Relaxed point defects in ZnCa4O5 (R-3m)

Each is one defect in a periodic cell, named by the atoms that it adds and removes. Nearby atoms may have rearranged, and its site needn't be the most stable one. Unless it was free, the lattice is the bulk crystal's, which may come from another functional.

Zn in place of one O atom (Ca36O44Zn10, charge -3, atomic moments summing to 0.5 μB), relaxed in r2SCAN:
90
Lattice="-4.9916 -8.6457 0 4.9916 -8.6457 0 -1.6639 0.9606 13.3942" pbc="T T T"
Zn 1.654 -14.388 0.072
Zn -0.072 -11.518 0.067
Zn 3.312 -11.513 0.07
O 0.024 -7.654 1.132
O 3.302 -7.654 1.132
O 1.646 -4.844 1.132
O -0.025 -13.448 1.198
O 1.66 -10.545 1.205
O -1.666 -4.81 1.201
O -1.372 -10.733 1.411
O -3.338 -7.323 1.373
O -0.306 -2.115 1.383
Ca -3.33 -9.608 2.182
Ca -1.674 -12.518 2.548
Ca 1.653 -12.476 2.508
Ca 0.028 -9.582 2.545
Ca 3.307 -9.586 2.538
Ca -1.649 -6.703 2.549
Ca 1.663 -6.725 2.472
Ca -0.028 -15.342 2.552
Ca -0.014 -3.878 2.557
O -3.335 -11.549 3.925
O -5.007 -8.632 3.92
O -1.651 -8.63 3.922
O -1.692 -14.425 3.962
O 0.029 -11.545 3.996
O 1.668 -8.613 3.96
O 0.022 -5.782 3.958
O -3.331 -5.725 3.991
O -1.696 -2.897 3.991
Ca -1.684 -10.554 5.243
Ca 0.004 -13.448 5.316
Ca 1.669 -10.568 5.313
Ca -3.332 -7.702 5.258
Ca 0.002 -7.681 5.307
Ca 3.332 -7.686 5.317
Ca -1.67 -4.8 5.317
Ca 1.66 -4.807 5.309
Ca 0.013 -1.906 5.257
O -1.672 -12.486 6.679
O -3.331 -9.604 6.679
O -0.005 -9.601 6.677
O -4.989 -6.736 6.698
O -1.662 -6.73 6.684
O 1.664 -6.725 6.698
O -3.323 -3.845 6.706
O 0.004 -3.842 6.684
O -1.653 -0.956 6.698
Ca -0.005 -11.526 8.034
Ca -1.663 -14.418 8.086
Ca -3.333 -11.524 8.07
Ca -4.987 -8.649 8.142
Ca -1.671 -8.647 8.071
Ca 1.67 -8.646 8.086
Ca -3.323 -5.78 8.081
Ca 0.002 -5.768 8.083
Ca -1.65 -2.879 8.08
O 0.003 -13.439 9.401
O -1.655 -10.576 9.4
O 1.655 -10.577 9.403
O -3.296 -7.674 9.437
O 0.001 -7.69 9.427
O 3.304 -7.672 9.437
O -1.653 -4.812 9.424
O 1.663 -4.809 9.424
O 0.005 -1.957 9.436
Ca -1.624 -12.474 10.829
Ca -0.004 -9.667 10.829
Ca -3.355 -3.832 10.825
Ca -3.267 -9.653 10.924
Ca -4.988 -6.65 10.925
Ca -1.653 -6.735 10.867
Ca 1.663 -6.738 10.869
Ca 0.01 -3.852 10.863
Ca -1.731 -1.003 10.929
O -1.734 -14.24 12.168
O -3.2 -11.663 12.166
O 0.013 -11.55 12.248
O -1.487 -8.693 12.177
O 1.481 -8.695 12.173
O 0.009 -5.769 12.177
O -3.251 -5.606 12.163
O -1.77 -3.038 12.163
Zn -4.987 -8.655 12.734
Zn -3.276 -13.4 13.328
Zn 0.003 -7.799 13.33
Zn -3.085 -7.502 13.292
Zn 3.102 -7.486 13.295
Zn -1.75 -4.764 13.34
Zn -0.081 -2.226 13.297
